Relaxed structures from a DFT study of an O vacancy holding one H in amorphous Ga-Zn oxide (Ga:Zn = 5:1)

They can include metastable forms and reference structures, such as a clean host or a free molecule. Learned potentials proposed many of the starting structures, and made any amorphous part.

A periodic cell (Ga60HO101Zn12, charge -1), relaxed in HSE06:
174
Lattice="12.8936 0 0 0 12.8936 0 0 0 12.8936" pbc="T T T"
O 5.954 0.212 0.048
O 3.57 5.556 0.121
O 9.318 1.097 0.158
O 11.916 2.459 0.157
O 2.127 2.904 0.187
O 0.505 4.936 0.173
O 3.76 11.734 0.201
Ga 7.474 1.241 0.259
O 1.097 0.078 0.428
O 0.219 7.564 0.411
Zn 7.287 7.603 0.396
Ga 5.353 5.181 0.517
O 3.38 8.785 0.616
Ga 12.25 9.428 0.566
Zn 10.054 12.284 0.814
Ga 2.218 4.604 0.891
O 11.567 11.157 0.921
O 7.922 9.378 1.122
O 10.727 8.421 1.22
O 5.946 6.732 1.347
Zn 2.291 1.371 1.414
O 8.561 4.051 1.355
O 11.145 5.935 1.425
Ga 4.858 12.47 1.443
O 0.838 10.182 1.499
O 5.53 3.834 1.656
Ga 0.189 11.954 1.747
Ga 12.133 2.198 1.95
Ga 0.16 6.559 1.984
Ga 2.381 9.348 2.016
O 7.255 1.514 2.084
Ga 10.011 4.729 2.245
O 11.594 0.448 2.272
Ga 7.125 3.375 2.322
O 8.788 11.944 2.283
O 3.842 0.796 2.391
O 1.66 5.394 2.451
O 0.951 2.244 2.674
Ga 8.451 10.174 2.717
O 11.19 3.461 2.881
Ga 10.453 7.532 2.945
O 1.64 7.9 2.912
Ga 5.241 7.029 3.012
O 5.665 11.89 2.967
Ga 7.917 0.291 3.327
O 3.34 10.218 3.272
Ga 2.881 6.517 3.418
O 9.433 6.002 3.473
O 1.035 12.397 3.487
O 12.183 7.197 3.579
O 9.562 8.987 3.646
O 6.01 8.538 3.803
Ga 11.035 0.318 4.013
Ga 4.718 0.36 4.034
Zn 5.127 10.24 3.978
O 7.489 3.491 4.102
O 9.396 1.146 4.226
Ga 1 1.196 4.205
H 4.01 4.828 4.205
O 6.293 6.061 4.381
O 7.955 10.731 4.448
Zn 2.209 11.072 4.55
Zn 11.95 3.483 4.644
Ga 0.67 7.997 4.617
O 6.729 0.448 4.762
O 4.683 2.081 4.804
Zn 8.145 5.283 4.785
O 0.595 9.87 4.765
O 12.181 1.504 4.906
O 1.937 6.615 5.078
O 11.024 11.826 5.147
Ga 6.443 2.467 5.258
O 3.672 12.347 5.28
Ga 6.446 7.69 5.404
Ga 4.794 5.26 5.517
Ga 9.063 9.468 5.458
O 1.88 1.88 5.71
Ga 12.077 10.46 5.727
Ga 9.433 2.197 5.764
O 10.339 3.76 5.813
O 5.8 10.318 5.919
Ga 7.15 11.637 5.941
O 12.83 4.56 5.961
O 8.108 7.961 6.088
O 10.823 9.157 6.145
Ga 3.614 2.697 6.217
O 5.641 3.842 6.408
Ga 1.561 5.357 6.391
O 5.062 6.903 6.448
O 7.785 2.477 6.516
O 3.155 4.45 6.464
O 3.028 9.787 6.524
O 0.388 8.005 6.606
O 8.057 5.349 6.778
O 8.625 10.749 6.841
Ga 11.309 4.781 7.02
Zn 11.173 12.763 7.028
O 10.642 6.494 7.101
Ga 3.722 12.679 7.093
O 9.743 1.057 7.202
Ga 4.677 9.926 7.314
Ga 1.198 1.456 7.392
Ga 11.613 8.033 7.405
Ga 1.891 8.724 7.427
O 12.337 11.247 7.404
O 6.85 12.852 7.36
O 3.995 1.535 7.602
O 1.926 12.638 7.615
Ga 6.936 4.229 7.717
Ga 8.842 6.757 7.672
O 12.404 1.137 8.046
Ga 8.08 1.262 8.011
O 2.835 7.345 8.123
O 1.049 5.454 8.165
O 4.627 11.552 8.222
Ga 4.701 6.942 8.329
Ga 8.608 10.062 8.507
O 1.768 2.691 8.619
O 5.345 8.685 8.553
Ga 0.835 11.513 8.557
O 8.815 8.281 8.747
O 11.544 4.281 8.809
O 6.023 5.538 8.76
O 7.35 2.834 8.919
O 1.413 9.809 8.907
Ga 6.304 12.182 9.012
O 11.874 8.381 9.132
Ga 0.508 3.937 9.223
O 9.029 5.831 9.446
O 7.087 10.561 9.394
Zn 3.425 1.92 9.549
Ga 2.094 6.264 9.498
O 8.132 0.263 9.609
O 10.036 10.797 9.561
Ga 12.352 1.006 9.876
O 3.872 6.084 9.979
O 5.591 0.61 10.093
Ga 10.478 5.014 10.183
O 0.503 12.402 10.195
O 4.779 3.163 10.273
Ga 5.215 4.922 10.329
Ga 5.829 9.374 10.301
Ga 10.985 9.356 10.331
Ga 6.395 2.247 10.385
Ga 9.435 12.308 10.519
O 12.858 2.619 10.59
O 1.135 4.989 10.638
Zn 8.508 7.343 10.575
O 10.743 0.76 10.731
Ga 1.091 9.279 10.658
O 1.542 7.497 10.893
O 3.087 0.544 11.013
O 5.13 10.936 11.085
O 4.383 8.554 11.152
O 9.838 3.749 11.363
O 11.375 6.241 11.356
O 7.2 8.661 11.439
O 12.393 9.621 11.526
O 2.138 10.543 11.471
Ga 4.721 12.669 11.547
O 9.834 8.641 11.577
Ga 1.755 12.345 11.711
O 6.259 5.235 11.807
Ga 0.289 6.331 11.813
O 7.255 2.589 11.943
Ga 10.381 2.14 12.001
O 8.952 11.499 12.089
Ga 0.514 3.251 12.212
Zn 3.457 7.279 12.169
Ga 3.81 10.038 12.184
Zn 8.151 4.455 12.289
Ga 8.49 9.777 12.291
O 8.708 6.443 12.535
Ga 10.446 7.024 12.85

A periodic cell (Ga60HO101Zn12, charge +1), relaxed in r2SCAN:
174
Lattice="12.8936 0 0 0 12.8936 0 0 0 12.8936" pbc="T T T"
O 5.931 0.26 0.047
O 9.3 1.094 0.215
O 11.905 2.44 0.165
O 2.146 2.854 0.209
O 0.536 4.915 0.165
O 3.617 5.587 0.173
O 3.726 11.769 0.181
Ga 7.452 1.279 0.289
O 0.241 7.52 0.418
Zn 7.327 7.55 0.386
O 1.083 0.07 0.455
Ga 5.388 5.106 0.521
O 3.367 8.803 0.571
Ga 12.271 9.383 0.585
Zn 10.074 12.275 0.823
Ga 2.266 4.568 0.861
O 11.558 11.101 0.953
O 10.734 8.36 1.226
O 7.935 9.334 1.157
O 8.554 4.017 1.33
O 11.15 5.836 1.345
Ga 4.85 12.465 1.429
Zn 2.305 1.326 1.467
O 6.229 6.49 1.481
O 0.854 10.139 1.526
O 5.501 3.683 1.571
Ga 0.192 11.907 1.766
Ga 0.068 6.378 1.891
Ga 12.128 2.154 1.951
Ga 2.41 9.317 2.025
O 7.234 1.526 2.141
Ga 10.004 4.686 2.207
O 11.593 0.404 2.276
Ga 7.111 3.405 2.318
H 3.83 7.372 2.293
O 1.619 5.301 2.442
O 8.876 11.916 2.369
O 3.859 0.744 2.46
O 0.936 2.203 2.701
Ga 8.519 10.137 2.726
O 11.173 3.423 2.884
Ga 5.259 7.071 2.885
O 5.743 11.817 2.883
Ga 10.489 7.524 2.952
O 1.713 7.899 3.001
Ga 7.88 0.244 3.316
O 3.413 10.182 3.274
O 9.486 5.977 3.471
Ga 2.704 6.384 3.478
O 12.216 7.11 3.535
O 1.054 12.327 3.515
O 9.681 9.007 3.669
Zn 5.248 10.153 3.788
O 6.039 8.333 3.911
Ga 10.97 0.258 3.994
O 4.428 5.729 3.967
Ga 4.818 0.316 4.063
O 7.392 3.789 4.092
Ga 0.95 1.123 4.212
O 9.355 1.154 4.191
O 7.831 10.52 4.442
Zn 11.922 3.413 4.633
Ga 0.633 7.996 4.602
Zn 2.281 11.018 4.582
O 6.724 0.264 4.773
O 4.732 2.109 4.783
O 0.604 9.86 4.773
O 12.123 1.441 4.932
Zn 8.677 5.116 4.993
O 1.869 6.575 5.128
O 10.936 11.776 5.149
Ga 6.383 2.748 5.244
O 3.777 12.298 5.314
Ga 9.138 9.445 5.465
O 1.85 1.829 5.7
Ga 9.399 2.146 5.745
Ga 6.398 8.232 5.728
Ga 12.089 10.478 5.724
O 10.217 3.805 5.755
Ga 4.619 5.419 5.761
Ga 7.161 11.593 5.926
O 12.767 4.441 5.992
O 5.845 10.059 6.019
Ga 3.544 2.624 6.142
O 8.154 7.953 6.115
O 3.084 4.421 6.184
O 10.863 9.15 6.18
O 7.721 2.448 6.434
O 5.629 4.03 6.43
Ga 1.45 5.316 6.388
O 5.198 6.998 6.511
O 3 9.771 6.504
O 0.381 7.952 6.612
O 8.093 5.35 6.819
O 8.646 10.75 6.818
Ga 11.261 4.744 7.045
Zn 11.16 12.779 7.03
O 10.641 6.479 7.079
Ga 3.756 12.714 7.116
O 9.71 1.066 7.205
Ga 1.163 1.442 7.405
Ga 11.625 8.016 7.437
Ga 1.873 8.688 7.416
Ga 4.583 9.936 7.4
O 12.361 11.294 7.382
O 6.818 12.785 7.367
O 4.041 1.582 7.574
O 1.956 12.655 7.641
Ga 8.857 6.787 7.702
Ga 6.939 4.294 7.778
Ga 8.016 1.243 7.976
O 12.367 1.17 8.056
O 2.878 7.309 8.091
O 1.052 5.432 8.159
O 4.615 11.556 8.254
Ga 4.733 7.002 8.45
Ga 8.646 10.089 8.508
O 1.799 2.724 8.556
O 5.377 8.725 8.591
Ga 0.856 11.506 8.56
O 11.533 4.248 8.815
O 6.028 5.587 8.812
O 8.846 8.305 8.776
O 7.328 2.834 8.88
O 1.432 9.79 8.889
Ga 6.313 12.167 9.062
Ga 0.509 3.908 9.233
O 11.9 8.374 9.16
O 9.024 5.827 9.446
O 7.135 10.56 9.434
Zn 3.421 1.925 9.538
Ga 2.1 6.257 9.49
O 8.101 0.276 9.611
O 10.064 10.822 9.564
Ga 12.321 0.987 9.89
O 3.872 6.115 10.047
O 5.55 0.636 10.065
Ga 10.477 5.006 10.191
O 0.478 12.384 10.195
O 4.775 3.174 10.268
Ga 10.995 9.366 10.348
Ga 6.397 2.246 10.378
Ga 5.208 4.925 10.373
Ga 5.871 9.401 10.352
Ga 9.409 12.312 10.533
O 0.008 2.591 10.591
O 1.166 4.983 10.624
Zn 8.513 7.342 10.583
Ga 1.089 9.28 10.651
O 10.716 0.762 10.754
O 1.566 7.499 10.881
O 3.054 0.572 10.995
O 4.391 8.577 11.128
O 5.154 10.978 11.088
O 11.401 6.236 11.327
O 9.841 3.744 11.369
O 2.136 10.565 11.435
O 7.208 8.64 11.488
O 12.404 9.602 11.549
Ga 4.694 12.713 11.544
O 9.845 8.636 11.592
Ga 1.735 12.36 11.719
O 6.28 5.27 11.815
Ga 0.315 6.319 11.789
O 7.276 2.6 11.925
Ga 10.347 2.131 12.028
Zn 3.459 7.281 12.126
O 8.942 11.502 12.116
Ga 0.521 3.192 12.239
Ga 3.799 10.068 12.157
Zn 8.16 4.449 12.265
Ga 8.507 9.77 12.327
O 8.732 6.407 12.498
Ga 10.46 7.005 12.814

A periodic cell (Ga60HO101Zn12, charge +1), relaxed in HSE06:
174
Lattice="12.8936 0 0 0 12.8936 0 0 0 12.8936" pbc="T T T"
O 5.935 0.263 0.05
O 0.537 4.899 0.133
O 9.293 1.09 0.199
O 11.903 2.421 0.167
O 2.14 2.855 0.213
O 3.611 5.582 0.177
O 3.736 11.772 0.177
Ga 7.45 1.285 0.284
O 0.24 7.519 0.408
Zn 7.334 7.557 0.395
O 1.1 0.062 0.455
Ga 5.383 5.111 0.52
O 3.351 8.812 0.58
Ga 12.261 9.398 0.576
Ga 2.249 4.572 0.847
Zn 10.059 12.27 0.823
O 11.562 11.118 0.937
O 10.749 8.361 1.225
O 7.954 9.339 1.159
O 8.571 4.027 1.333
O 11.171 5.854 1.359
Ga 4.846 12.477 1.425
Zn 2.308 1.333 1.474
O 6.192 6.517 1.466
O 0.835 10.137 1.531
O 5.527 3.699 1.573
Ga 0.191 11.912 1.757
Ga 0.086 6.439 1.918
Ga 12.124 2.152 1.955
Ga 2.379 9.3 2.026
O 7.255 1.535 2.139
Ga 10.022 4.699 2.203
O 11.596 0.406 2.285
Ga 7.131 3.413 2.314
H 3.796 7.374 2.304
O 1.605 5.304 2.425
O 8.873 11.913 2.383
O 3.873 0.758 2.461
O 0.93 2.203 2.703
Ga 8.517 10.136 2.734
O 11.173 3.425 2.877
Ga 5.237 7.065 2.886
O 5.693 11.789 2.877
Ga 10.489 7.528 2.951
O 1.661 7.869 2.975
Ga 7.907 0.266 3.32
O 3.371 10.12 3.304
O 9.49 5.983 3.463
Ga 2.684 6.375 3.474
O 1.048 12.336 3.508
O 12.202 7.122 3.557
O 9.683 9.005 3.667
Zn 5.213 10.132 3.778
O 6.009 8.319 3.918
Ga 10.98 0.266 3.999
O 4.41 5.733 3.97
Ga 4.831 0.301 4.06
O 7.391 3.809 4.085
Ga 0.947 1.127 4.209
O 9.368 1.164 4.194
O 7.822 10.48 4.444
Zn 11.917 3.419 4.63
Ga 0.623 8.002 4.614
Zn 2.263 11.029 4.572
O 6.733 0.21 4.75
O 4.753 2.097 4.791
O 0.591 9.859 4.787
O 12.127 1.452 4.926
Zn 8.683 5.128 4.995
O 1.862 6.579 5.124
Ga 6.378 2.793 5.24
O 10.956 11.797 5.16
O 3.771 12.303 5.308
Ga 9.127 9.415 5.464
O 1.846 1.819 5.702
Ga 9.395 2.158 5.744
Ga 6.389 8.229 5.727
Ga 12.078 10.479 5.739
O 10.22 3.808 5.758
Ga 4.604 5.428 5.762
Ga 7.161 11.566 5.916
O 12.761 4.459 5.982
O 5.842 10.043 6.033
Ga 3.539 2.611 6.122
O 8.142 7.928 6.104
O 3.081 4.408 6.158
O 10.857 9.148 6.181
O 7.709 2.429 6.407
O 5.631 4.053 6.428
Ga 1.452 5.309 6.376
O 5.19 6.997 6.519
O 3 9.78 6.542
O 0.384 7.961 6.619
O 8.103 5.339 6.831
O 8.634 10.717 6.813
Ga 11.266 4.747 7.044
Zn 11.175 12.801 7.022
O 10.641 6.477 7.083
Ga 3.749 12.706 7.108
O 9.717 1.088 7.201
Ga 1.18 1.436 7.415
Ga 11.623 8.013 7.432
Ga 1.869 8.696 7.434
Ga 4.588 9.935 7.416
O 12.359 11.296 7.39
O 6.841 12.771 7.354
O 4.018 1.576 7.56
O 1.956 12.647 7.646
Ga 8.861 6.774 7.714
Ga 6.933 4.303 7.784
Ga 8.021 1.238 7.959
O 12.385 1.165 8.064
O 1.081 5.421 8.145
O 2.876 7.323 8.104
O 4.63 11.566 8.239
Ga 4.73 7.006 8.459
Ga 8.636 10.079 8.509
O 1.796 2.718 8.568
O 5.363 8.727 8.613
Ga 0.849 11.51 8.567
O 11.547 4.26 8.812
O 6.028 5.59 8.816
O 8.812 8.294 8.771
O 7.327 2.828 8.857
O 1.403 9.791 8.902
Ga 6.325 12.171 9.046
Ga 0.519 3.915 9.233
O 11.87 8.364 9.154
O 7.129 10.563 9.429
Zn 3.428 1.933 9.539
O 9.04 5.828 9.455
Ga 2.103 6.263 9.489
O 8.118 0.274 9.593
O 10.052 10.81 9.565
Ga 12.332 0.993 9.896
O 3.876 6.111 10.035
O 5.577 0.628 10.07
Ga 10.488 5.001 10.193
O 0.495 12.398 10.199
O 4.795 3.176 10.252
Ga 10.997 9.368 10.346
Ga 6.41 2.245 10.364
Ga 5.209 4.928 10.372
Ga 5.876 9.404 10.365
Ga 9.413 12.309 10.525
O 0.012 2.598 10.594
O 1.163 5.007 10.602
Zn 8.529 7.348 10.59
O 10.723 0.757 10.749
Ga 1.097 9.283 10.666
O 1.568 7.503 10.886
O 3.074 0.57 10.996
O 5.15 10.973 11.093
O 4.418 8.573 11.169
O 11.4 6.23 11.333
O 9.852 3.736 11.366
O 2.146 10.566 11.438
O 7.221 8.651 11.492
O 12.406 9.606 11.543
Ga 4.71 12.708 11.54
O 9.855 8.639 11.594
Ga 1.758 12.362 11.72
O 6.275 5.255 11.817
Ga 0.313 6.314 11.786
O 7.28 2.595 11.913
Ga 10.349 2.122 12.023
Zn 3.444 7.292 12.146
O 8.952 11.495 12.105
Ga 0.514 3.174 12.248
Ga 3.804 10.068 12.167
Zn 8.169 4.449 12.266
Ga 8.518 9.768 12.327
O 8.742 6.415 12.509
Ga 10.472 7.003 12.82

A periodic cell (Ga60HO101Zn12, charge +1), relaxed in r2SCAN:
174
Lattice="12.8936 0 0 0 12.8936 0 0 0 12.8936" pbc="T T T"
O 11.944 2.641 0.127
O 9.347 1.122 0.175
Ga 7.486 1.229 0.244
O 2.101 2.946 0.164
O 3.602 5.48 0.185
O 3.7 11.758 0.159
O 0.064 7.739 0.341
O 1.081 0.056 0.4
Zn 7.222 7.57 0.442
Ga 12.156 9.482 0.531
Ga 5.381 5.076 0.569
O 0.656 5.287 0.591
O 3.46 8.843 0.747
Zn 10.067 12.317 0.807
O 11.568 11.196 0.932
Ga 2.311 4.519 1.114
O 7.839 9.38 1.14
O 10.59 8.487 1.204
Zn 2.287 1.369 1.337
O 8.565 4.009 1.356
O 11.009 6.005 1.424
O 5.867 6.693 1.402
Ga 4.829 12.528 1.358
O 0.791 10.149 1.593
O 5.542 3.739 1.711
Ga 0.016 6.596 1.843
Ga 0.205 11.967 1.76
Ga 12.169 2.257 1.912
Ga 2.218 9.135 2.002
O 7.247 1.455 2.081
O 11.643 0.488 2.246
Ga 9.98 4.712 2.283
O 8.875 11.936 2.349
O 3.839 0.826 2.36
Ga 7.157 3.328 2.359
O 0.979 2.179 2.62
O 1.59 7.537 2.717
Ga 8.51 10.162 2.683
O 11.254 3.516 2.898
O 2.164 4.745 2.877
Ga 10.377 7.503 2.893
O 5.501 11.801 2.89
Ga 5.206 6.803 3.132
Ga 8.02 0.337 3.335
O 9.341 6 3.484
Ga 2.868 6.283 3.484
O 12.122 7.139 3.535
O 3.27 9.76 3.527
O 1.104 12.346 3.527
O 9.62 9.017 3.645
Zn 5.454 10.158 3.748
O 5.902 8.351 3.889
Ga 4.734 0.345 3.989
Ga 11.104 0.33 3.997
O 7.591 3.416 4.131
Ga 1.062 1.196 4.173
O 9.465 1.167 4.228
H 3.274 9.053 4.193
O 6.104 5.701 4.359
O 7.718 10.518 4.376
Ga 0.558 7.861 4.633
O 6.756 0.316 4.716
Zn 12.027 3.493 4.668
O 0.616 9.738 4.715
Zn 2.196 11.074 4.658
O 4.757 2.066 4.767
Zn 8.057 5.334 4.805
O 12.254 1.497 4.914
O 1.944 6.675 5.114
O 11.027 11.781 5.071
O 3.746 12.27 5.249
Ga 6.487 2.461 5.277
Ga 9.084 9.377 5.43
Ga 12.08 10.407 5.637
O 1.945 1.893 5.678
Ga 6.351 8.152 5.673
Ga 9.48 2.182 5.794
O 10.411 3.724 5.846
Ga 4.975 5.326 5.752
Ga 7.152 11.572 5.904
O -0.001 4.58 6.028
O 8.116 7.884 6.046
O 3.254 4.54 6.054
O 10.839 9.106 6.112
O 5.857 10.012 6.059
Ga 3.659 2.706 6.155
Ga 1.608 5.405 6.446
O 7.81 2.411 6.533
O 5.64 3.774 6.516
O 2.984 9.741 6.452
O 5.159 6.987 6.559
O 0.343 7.877 6.634
O 8.031 5.298 6.796
O 8.634 10.699 6.759
Zn 11.18 12.682 6.998
Ga 11.332 4.768 7.056
O 10.625 6.468 7.121
Ga 3.74 12.711 7.053
O 9.748 0.968 7.196
Ga 1.184 1.445 7.337
O 12.372 11.177 7.32
O 6.831 12.765 7.329
Ga 11.569 8.024 7.434
Ga 1.843 8.675 7.38
Ga 4.564 9.898 7.396
O 1.93 12.615 7.515
O 4.039 1.555 7.556
Ga 8.824 6.713 7.68
Ga 6.976 4.182 7.808
O 12.399 1.083 7.991
Ga 8.08 1.189 8.001
O 2.843 7.3 8.052
O 4.585 11.548 8.195
O 1.2 5.331 8.287
Ga 4.713 6.93 8.433
O 1.804 2.685 8.545
Ga 8.573 10.052 8.467
Ga 0.865 11.47 8.482
O 8.784 8.267 8.724
O 5.252 8.69 8.652
O 11.579 4.292 8.847
O 6.018 5.508 8.813
O 7.38 2.774 8.948
O 1.464 9.77 8.871
Ga 6.281 12.142 9.007
O 11.877 8.417 9.145
Ga 0.509 3.841 9.278
O 7.058 10.519 9.386
Zn 3.419 1.882 9.511
O 9.008 5.813 9.454
Ga 2.116 6.345 9.514
O 9.991 10.813 9.509
O 8.074 0.219 9.612
Ga 12.317 0.897 9.823
O 5.533 0.592 10.04
O 3.85 6.054 10.003
O 0.483 12.302 10.129
Ga 10.478 5.021 10.205
O 4.759 3.122 10.275
Ga 10.924 9.388 10.31
Ga 6.383 2.202 10.392
Ga 5.187 4.876 10.384
Ga 5.796 9.353 10.361
Ga 9.401 12.291 10.526
O 0.016 2.449 10.55
Zn 8.438 7.321 10.568
Ga 0.976 9.254 10.607
O 10.722 0.727 10.73
O 1.369 7.441 10.804
O 0.919 4.784 10.916
O 3.026 0.513 10.955
O 5.038 10.912 11.04
O 9.809 3.733 11.34
O 4.351 8.496 11.253
O 11.343 6.226 11.411
O 7.152 8.635 11.472
O 9.776 8.636 11.544
O 12.314 9.737 11.484
O 2.055 10.464 11.502
Ga 4.666 12.658 11.495
Ga 1.704 12.297 11.671
O 6.247 5.219 11.84
O 7.239 2.582 11.946
Ga 0.256 6.346 11.899
Ga 10.416 2.15 11.985
Ga 0.578 3.293 12.108
O 8.93 11.491 12.113
Ga 3.737 10.032 12.193
Zn 8.153 4.437 12.289
Ga 8.445 9.764 12.311
O 8.629 6.441 12.529
Zn 3.765 7.251 12.496
Ga 10.353 7.084 12.816
O 5.954 0.199 12.876

A periodic cell (Ga60HO101Zn12, charge +1), relaxed in HSE06:
174
Lattice="12.8936 0 0 0 12.8936 0 0 0 12.8936" pbc="T T T"
O 11.946 2.632 0.124
O 3.696 11.79 0.132
O 9.344 1.107 0.151
Ga 7.489 1.221 0.233
O 2.09 2.958 0.169
O 3.615 5.48 0.196
O 0.065 7.756 0.323
O 1.099 0.054 0.402
Zn 7.233 7.56 0.44
Ga 12.156 9.493 0.522
Ga 5.379 5.029 0.552
O 0.661 5.317 0.591
Zn 10.052 12.301 0.806
O 3.519 8.96 0.86
O 11.579 11.209 0.916
Ga 2.304 4.538 1.101
O 7.854 9.364 1.141
O 10.602 8.489 1.194
Zn 2.292 1.382 1.347
O 5.768 6.739 1.33
Ga 4.82 12.54 1.344
O 8.592 4.01 1.354
O 11.02 6.02 1.424
O 0.781 10.155 1.607
O 5.588 3.76 1.745
Ga 0.021 6.626 1.827
Ga 0.204 11.977 1.751
Ga 12.167 2.258 1.91
O 7.273 1.451 2.073
Ga 2.203 9.16 2.052
O 11.643 0.492 2.248
Ga 9.998 4.725 2.277
O 3.862 0.84 2.362
Ga 7.202 3.316 2.358
O 8.87 11.919 2.357
O 0.972 2.177 2.62
O 1.594 7.537 2.702
Ga 8.503 10.147 2.69
O 11.259 3.522 2.89
O 2.17 4.736 2.866
Ga 10.389 7.512 2.884
O 5.465 11.772 2.86
Ga 5.19 6.792 3.122
Ga 8.017 0.323 3.336
O 9.348 6.012 3.468
Ga 2.843 6.274 3.488
O 12.13 7.157 3.522
O 1.097 12.359 3.522
O 9.63 9.015 3.639
O 3.242 9.748 3.594
Zn 5.384 10.121 3.686
O 5.886 8.336 3.874
Ga 4.761 0.332 3.987
Ga 11.098 0.337 3.991
O 7.603 3.434 4.13
Ga 1.047 1.202 4.171
O 9.456 1.16 4.227
O 6.095 5.702 4.348
H 3.214 9.081 4.294
O 7.708 10.472 4.373
Ga 0.54 7.865 4.65
O 6.74 0.25 4.688
Zn 12.017 3.498 4.67
O 0.604 9.74 4.727
Zn 2.176 11.108 4.665
O 4.773 2.061 4.771
Zn 8.059 5.37 4.804
O 12.244 1.505 4.902
O 1.922 6.673 5.111
O 11.044 11.798 5.074
O 3.742 12.288 5.244
Ga 6.473 2.529 5.275
Ga 9.073 9.35 5.423
Ga 12.067 10.408 5.646
O 1.929 1.891 5.678
Ga 4.967 5.341 5.746
Ga 6.345 8.163 5.657
Ga 9.467 2.184 5.787
O 10.414 3.714 5.855
Ga 7.136 11.536 5.889
O 3.253 4.537 6.031
O 12.888 4.591 6.029
O 8.105 7.855 6.014
Ga 3.639 2.699 6.125
O 10.831 9.104 6.106
O 5.849 9.989 6.078
Ga 1.607 5.4 6.447
O 7.792 2.378 6.508
O 5.647 3.804 6.515
O 2.981 9.744 6.476
O 5.166 6.99 6.56
O 0.336 7.89 6.637
O 8.042 5.284 6.801
O 8.613 10.661 6.752
Ga 3.74 12.715 7.047
Zn 11.195 12.706 6.981
Ga 11.332 4.765 7.057
O 10.623 6.463 7.119
O 9.753 0.985 7.191
Ga 1.199 1.439 7.35
O 12.373 11.182 7.319
O 6.848 12.739 7.316
Ga 11.558 8.021 7.424
Ga 1.833 8.683 7.392
Ga 4.56 9.896 7.415
O 4.014 1.564 7.537
O 1.933 12.61 7.514
Ga 8.827 6.694 7.688
Ga 6.974 4.193 7.818
O 12.417 1.068 8
Ga 8.081 1.172 7.982
O 2.836 7.305 8.036
O 4.592 11.558 8.18
O 1.222 5.321 8.287
Ga 4.713 6.931 8.427
Ga 8.55 10.037 8.466
Ga 0.86 11.475 8.483
O 1.796 2.68 8.558
O 8.732 8.249 8.708
O 5.204 8.692 8.695
O 11.591 4.301 8.845
O 6.038 5.517 8.82
O 7.382 2.764 8.925
O 1.442 9.774 8.878
Ga 6.288 12.136 8.993
O 11.836 8.415 9.13
Ga 0.513 3.846 9.285
O 7.039 10.509 9.386
Zn 3.423 1.901 9.51
O 9.029 5.81 9.46
Ga 2.124 6.361 9.504
O 9.965 10.796 9.509
O 8.084 0.211 9.596
Ga 12.327 0.889 9.829
O 5.556 0.586 10.038
O 3.856 6.043 9.95
O 0.503 12.306 10.133
Ga 10.491 5.014 10.209
O 4.78 3.128 10.26
Ga 10.922 9.392 10.307
Ga 6.395 2.2 10.375
Ga 5.188 4.886 10.378
Ga 5.784 9.343 10.393
O 0.007 2.446 10.548
Ga 9.398 12.284 10.52
Zn 8.45 7.324 10.562
Ga 0.975 9.255 10.614
O 10.728 0.711 10.725
O 1.318 7.438 10.755
O 3.039 0.515 10.943
O 0.906 4.772 10.927
O 5.008 10.904 11.029
O 9.822 3.717 11.331
O 11.344 6.215 11.419
O 4.4 8.474 11.374
O 7.168 8.639 11.472
O 9.783 8.63 11.542
O 12.31 9.745 11.473
O 2.054 10.453 11.518
Ga 4.675 12.657 11.479
Ga 1.732 12.298 11.676
O 6.248 5.193 11.841
O 7.239 2.571 11.937
Ga 0.261 6.349 11.891
Ga 10.425 2.135 11.976
Ga 0.575 3.282 12.101
O 8.935 11.476 12.104
Ga 3.734 10.038 12.21
Zn 8.172 4.424 12.282
Ga 8.456 9.754 12.313
O 8.636 6.439 12.538
Ga 10.361 7.084 12.812
Zn 3.989 7.323 12.804
O 5.959 0.193 12.871
